Relaxed structures: Pbam Y4C5(100) on Cm InGa3N4(010) [wurtzite (11-20)]

3 cells of Y4C5(100) on 2 of InGa3N4(010), with [001] along [101]; the film is strained by −2.9% and −4.9% in the plane and +2.9% along its normal. The learned potential PET-MAD placed the film on the substrate, for up to three pairs of terminations. DFT then relaxed up to 6 Å on each side of the interface, with the rest of the substrate held and the rest of the film rigid, and the same atoms of each slab alone.

The interface (60 C, 84 Ga, 28 In, 112 N and 48 Y atoms), relaxed in r2SCAN+rVV10:
332
Lattice="0.0513 10.6655 0 -11.3533 0 0 0 0 50.4" pbc="T T F"
N -10.36 0.773 6.985
N -4.683 0.773 6.985
In -8.589 5.261 7.138
In -2.912 5.261 7.138
N -10.483 6.091 7.143
N -4.807 6.091 7.143
N -8.458 3.227 7.197
N -2.781 3.227 7.197
N -8.556 8.745 7.327
N -2.88 8.745 7.327
Ga -10.171 2.551 7.44
Ga -4.495 2.551 7.44
Ga -8.717 10.587 7.409
Ga -3.04 10.587 7.409
Ga -10.195 7.874 7.49
Ga -4.518 7.874 7.49
In -5.723 0.019 8.66
In -0.046 0.019 8.66
Ga -5.654 5.362 8.726
Ga 0.023 5.362 8.726
N -7.429 6.105 8.688
N -1.753 6.105 8.688
N -7.704 0.702 8.802
N -2.027 0.702 8.802
Ga -7.537 2.658 8.777
Ga -1.86 2.658 8.777
N -5.66 3.348 8.789
N 0.016 3.348 8.789
Ga -7.525 8.039 8.797
Ga -1.849 8.039 8.797
N -5.664 8.57 8.855
N 0.013 8.57 8.855
Ga -8.561 0.013 10.443
Ga -2.885 0.013 10.443
N -10.336 0.766 10.369
N -4.659 0.766 10.369
N -8.482 3.216 10.433
N -2.806 3.216 10.433
In -8.471 5.346 10.387
In -2.795 5.346 10.387
N -10.496 5.998 10.41
N -4.82 5.998 10.41
N -8.503 8.668 10.45
N -2.826 8.668 10.45
Ga -10.383 2.702 10.456
Ga -4.706 2.702 10.456
Ga -10.376 7.957 10.466
Ga -4.699 7.957 10.466
In -11.351 0 12.048
In -5.675 0 12.048
N -7.682 0.67 12.048
N -2.005 0.67 12.048
Ga -7.573 2.625 12.048
Ga -1.897 2.625 12.048
N -5.691 3.346 12.048
N -0.014 3.346 12.048
Ga -5.679 5.354 12.048
Ga -0.003 5.354 12.048
N -7.439 6.117 12.048
N -1.763 6.117 12.048
Ga -7.538 8.043 12.048
Ga -1.861 8.043 12.048
N -11.31 8.541 12.048
N -5.633 8.541 12.048
Ga -8.543 0.021 13.68
Ga -2.867 0.021 13.68
N -10.303 0.784 13.68
N -4.627 0.784 13.68
Ga -10.402 2.711 13.68
Ga -4.725 2.711 13.68
N -8.497 3.208 13.68
N -2.821 3.208 13.68
In -8.487 5.333 13.68
In -2.811 5.333 13.68
N -10.494 6.002 13.68
N -4.818 6.002 13.68
Ga -10.386 7.957 13.68
Ga -4.709 7.957 13.68
N -8.504 8.679 13.68
N -2.827 8.679 13.68
In -11.351 0 15.312
In -5.675 0 15.312
N -7.682 0.67 15.312
N -2.005 0.67 15.312
Ga -7.573 2.625 15.312
Ga -1.897 2.625 15.312
N -5.691 3.346 15.312
N -0.014 3.346 15.312
Ga -5.679 5.354 15.312
Ga -0.003 5.354 15.312
N -7.439 6.117 15.312
N -1.763 6.117 15.312
Ga -7.538 8.043 15.312
Ga -1.861 8.043 15.312
N -11.31 8.541 15.312
N -5.633 8.541 15.312
Ga -8.543 0.021 16.944
Ga -2.867 0.021 16.944
N -10.303 0.784 16.944
N -4.627 0.784 16.944
Ga -10.402 2.711 16.944
Ga -4.725 2.711 16.944
N -8.497 3.208 16.944
N -2.821 3.208 16.944
In -8.487 5.333 16.944
In -2.811 5.333 16.944
N -10.494 6.002 16.944
N -4.818 6.002 16.944
Ga -10.386 7.957 16.944
Ga -4.709 7.957 16.944
N -8.504 8.679 16.944
N -2.827 8.679 16.944
In -11.351 0 18.575
In -5.675 0 18.575
N -7.682 0.67 18.575
N -2.005 0.67 18.575
Ga -7.573 2.625 18.575
Ga -1.897 2.625 18.575
N -5.691 3.346 18.575
N -0.014 3.346 18.575
Ga -5.679 5.354 18.575
Ga -0.003 5.354 18.575
N -7.439 6.117 18.575
N -1.763 6.117 18.575
Ga -7.538 8.043 18.575
Ga -1.861 8.043 18.575
N -11.31 8.541 18.575
N -5.633 8.541 18.575
Ga -8.543 0.021 20.207
Ga -2.867 0.021 20.207
N -10.303 0.784 20.207
N -4.627 0.784 20.207
Ga -10.402 2.711 20.207
Ga -4.725 2.711 20.207
N -8.497 3.208 20.207
N -2.821 3.208 20.207
In -8.487 5.333 20.207
In -2.811 5.333 20.207
N -10.494 6.002 20.207
N -4.818 6.002 20.207
Ga -10.386 7.957 20.207
Ga -4.709 7.957 20.207
N -8.504 8.679 20.207
N -2.827 8.679 20.207
In -11.351 0 21.839
In -5.675 0 21.839
N -7.682 0.67 21.839
N -2.005 0.67 21.839
Ga -7.573 2.625 21.839
Ga -1.897 2.625 21.839
N -5.691 3.346 21.839
N -0.014 3.346 21.839
Ga -5.679 5.354 21.839
Ga -0.003 5.354 21.839
N -7.439 6.117 21.839
N -1.763 6.117 21.839
Ga -7.538 8.043 21.839
Ga -1.861 8.043 21.839
N -11.31 8.541 21.839
N -5.633 8.541 21.839
Ga -8.543 0.021 23.47
Ga -2.867 0.021 23.47
N -10.303 0.784 23.47
N -4.627 0.784 23.47
Ga -10.402 2.711 23.47
Ga -4.725 2.711 23.47
N -8.497 3.208 23.47
N -2.821 3.208 23.47
In -8.487 5.333 23.47
In -2.811 5.333 23.47
N -10.494 6.002 23.47
N -4.818 6.002 23.47
Ga -10.386 7.957 23.47
Ga -4.709 7.957 23.47
N -8.504 8.679 23.47
N -2.827 8.679 23.47
Ga -1.874 2.635 25.033
N -5.704 3.35 25.034
Ga -1.808 8.016 25.032
N -5.617 8.569 25.042
N -7.699 0.67 25.105
N -1.994 0.679 25.097
Ga -7.582 2.628 25.084
N -0.015 3.337 25.087
Ga -5.667 5.349 25.089
Ga -0.036 5.347 25.098
N -7.43 6.135 25.112
Ga -7.51 8.065 25.091
N -11.273 8.544 25.11
In -11.326 0.013 25.164
In -5.675 0.028 25.16
N -1.811 6.089 25.181
N -2.84 3.261 26.632
Ga -4.619 8.008 26.642
Ga -2.874 0.008 26.708
Ga -10.411 2.678 26.734
Ga -4.722 2.717 26.656
N -8.557 3.259 26.669
In -8.553 5.383 26.71
N -10.564 6.027 26.725
N -4.801 6.055 26.729
N -2.734 8.688 26.654
Ga -8.531 0.052 26.779
N -4.614 0.8 26.81
Ga -10.347 7.984 26.768
N -8.459 8.685 26.815
N -10.34 0.75 26.859
In -2.798 5.37 26.954
Ga -1.81 2.462 27.974
N -5.697 3.437 28.088
Ga -5.866 5.261 28.139
Ga -1.643 7.99 28.066
N -5.433 8.701 28.147
Ga -7.123 7.988 28.205
N -7.634 0.762 28.316
Ga -7.439 2.739 28.255
N -0.144 3.309 28.315
N -2.057 0.64 28.373
Ga 0.007 5.329 28.417
N -7.54 6.146 28.435
N -11.232 8.557 28.456
In -5.646 0.079 28.555
In -11.29 0.12 28.741
N -1.8 6.194 28.656
Y -8.873 4.969 29.993
Y -9.431 8.511 30.107
Y -8.833 1.197 30.174
Y -2.794 10.664 30.415
C -6.962 8.422 30.482
Y -0.323 3.033 30.735
C -5.12 0.72 30.791
C -6.611 4.944 30.834
Y -0.927 6.641 30.805
C -6.184 1.333 31.177
C -5.901 8.419 31.185
C -5.5 4.953 31.423
C -9.483 3.078 31.65
C -9.564 6.734 31.677
C -2.055 8.877 31.814
C -9.251 10.139 31.86
C -2.131 1.37 32.332
Y -7.218 3.139 32.378
C -0.812 4.774 32.43
Y -7.293 6.704 32.446
C -0.833 1.353 32.454
C -2.098 4.936 32.502
Y -7.085 10.138 32.499
C -1.268 8.314 32.671
Y -9.989 1.293 33.301
Y -4.367 1.331 33.34
Y -9.986 4.854 33.261
Y -10.062 8.446 33.321
Y -4.282 8.395 33.352
Y -4.263 4.878 33.476
C -6.569 1.343 34.114
C -6.491 8.4 34.12
C -6.526 4.867 34.168
Y -1.568 10.246 34.228
Y -1.546 3.082 34.283
C -7.822 4.88 34.384
Y -1.499 6.602 34.372
C -7.799 8.403 34.435
C -7.822 1.373 34.52
C -3.805 10.194 35.002
C -3.832 3.07 35.071
C -3.781 6.677 35.056
C -11.266 1.288 35.497
C -11.241 4.837 35.498
C -11.188 8.429 35.674
Y -6.086 10.19 35.745
Y -6.101 3.09 35.765
Y -6.093 6.656 35.755
C -1.143 1.305 35.988
C -1.126 4.861 35.988
C -1.109 8.416 35.988
Y -3.36 1.31 36.686
Y -3.343 4.865 36.686
Y -3.326 8.42 36.686
Y -9.035 1.314 36.764
Y -9.018 4.869 36.764
Y -9.001 8.424 36.764
C -6.824 1.308 37.461
C -6.807 4.863 37.461
C -6.79 8.418 37.461
Y -0.436 3.098 37.7
Y -0.419 6.654 37.7
Y -0.402 10.209 37.7
C -5.554 1.302 37.819
C -5.537 4.857 37.819
C -5.519 8.412 37.819
C -9.51 3.095 38.403
C -9.493 6.65 38.403
C -9.476 10.206 38.403
C -2.094 1.325 39.024
C -2.076 4.88 39.024
C -2.059 8.435 39.024
Y -7.205 3.087 39.118
Y -7.188 6.642 39.118
Y -7.171 10.197 39.118
C -0.828 1.316 39.373
C -0.811 4.871 39.373
C -0.794 8.426 39.373
Y -9.948 1.313 40.097
Y -4.268 1.31 40.12
Y -9.931 4.869 40.097
Y -4.251 4.865 40.12
Y -9.914 8.424 40.097
Y -4.234 8.42 40.12
C -6.429 1.309 40.821
C -6.411 4.864 40.821
C -6.394 8.42 40.821
C -7.745 1.314 40.951
C -7.728 4.869 40.951
C -7.711 8.425 40.951
Y -1.478 3.09 41.102
Y -1.461 6.645 41.102
Y -1.444 10.2 41.102
C -3.814 3.089 41.87
C -3.797 6.644 41.87
C -3.78 10.199 41.87
C -0.044 1.305 42.159
C -0.027 4.86 42.159
C -0.01 8.415 42.159
Y -6.242 3.089 42.386
Y -6.225 6.644 42.386
Y -6.208 10.199 42.386
C -1.09 1.309 42.874
C -1.073 4.864 42.874
C -1.056 8.42 42.874
Y -3.421 1.312 43.407
Y -3.404 4.867 43.407
Y -3.387 8.422 43.407

The strained slab of Pbam Y4C5(100) alone (60 C and 48 Y atoms), relaxed in r2SCAN+rVV10:
108
Lattice="0.0513 10.6655 0 -11.3533 0 0 0 0 26.88" pbc="T T F"
Y -9.104 1.252 6.737
Y -9.086 4.807 6.737
Y -9.069 8.363 6.737
C -6.798 1.248 7.3
C -6.78 4.803 7.3
C -6.763 8.358 7.3
Y -0.572 3.037 7.717
Y -0.554 6.592 7.717
Y -0.537 10.147 7.717
C -5.755 1.245 8.021
C -5.738 4.8 8.021
C -5.721 8.355 8.021
C -9.557 3.031 8.243
C -9.54 6.586 8.243
C -9.523 10.141 8.243
Y -7.226 3.029 9.073
Y -7.209 6.584 9.073
Y -7.192 10.139 9.073
C -2.152 1.259 9.229
C -2.135 4.814 9.229
C -2.118 8.37 9.229
C -0.84 1.259 9.267
C -0.823 4.814 9.267
C -0.806 8.369 9.267
Y -10.007 1.253 10.006
Y -9.99 4.808 10.006
Y -9.973 8.363 10.006
Y -4.344 1.256 10.097
Y -4.327 4.811 10.097
Y -4.31 8.366 10.097
C -6.572 1.257 10.84
C -6.555 4.812 10.84
C -6.538 8.368 10.84
Y -1.586 3.033 11.024
Y -1.569 6.588 11.024
Y -1.552 10.143 11.024
C -7.868 1.26 11.078
C -7.851 4.815 11.077
C -7.834 8.37 11.078
C -3.875 3.035 11.801
C -3.858 6.59 11.801
C -3.841 10.145 11.801
C -11.297 1.251 12.224
C -11.28 4.806 12.224
C -11.263 8.362 12.224
Y -6.152 3.035 12.453
Y -6.135 6.59 12.453
Y -6.118 10.145 12.453
C -1.175 1.254 12.707
C -1.158 4.809 12.707
C -1.141 8.364 12.707
Y -3.392 1.258 13.405
Y -3.375 4.814 13.405
Y -3.358 8.369 13.405
Y -9.067 1.262 13.483
Y -9.05 4.817 13.483
Y -9.032 8.372 13.483
C -6.856 1.256 14.18
C -6.839 4.811 14.18
C -6.822 8.367 14.18
Y -0.468 3.047 14.419
Y -0.451 6.602 14.419
Y -0.434 10.157 14.419
C -5.585 1.25 14.537
C -5.568 4.805 14.537
C -5.551 8.361 14.537
C -9.541 3.044 15.122
C -9.524 6.599 15.122
C -9.507 10.154 15.122
C -2.125 1.273 15.743
C -2.108 4.828 15.743
C -2.091 8.383 15.743
Y -7.237 3.036 15.837
Y -7.22 6.591 15.837
Y -7.203 10.146 15.837
C -0.86 1.264 16.092
C -0.843 4.819 16.092
C -0.826 8.374 16.092
Y -9.979 1.262 16.816
Y -4.3 1.258 16.839
Y -9.962 4.817 16.816
Y -4.283 4.813 16.839
Y -9.945 8.372 16.816
Y -4.266 8.368 16.839
C -6.46 1.258 17.54
C -6.443 4.813 17.54
C -6.426 8.368 17.54
C -7.777 1.263 17.67
C -7.76 4.818 17.67
C -7.743 8.373 17.67
Y -1.51 3.038 17.821
Y -1.493 6.594 17.821
Y -1.476 10.149 17.821
C -3.845 3.038 18.589
C -3.828 6.593 18.589
C -3.811 10.148 18.589
C -0.076 1.254 18.878
C -0.059 4.809 18.878
C -0.042 8.364 18.878
Y -6.274 3.037 19.105
Y -6.257 6.593 19.105
Y -6.24 10.148 19.105
C -1.122 1.258 19.593
C -1.105 4.813 19.593
C -1.087 8.368 19.593
Y -3.453 1.26 20.126
Y -3.436 4.815 20.126
Y -3.419 8.37 20.126
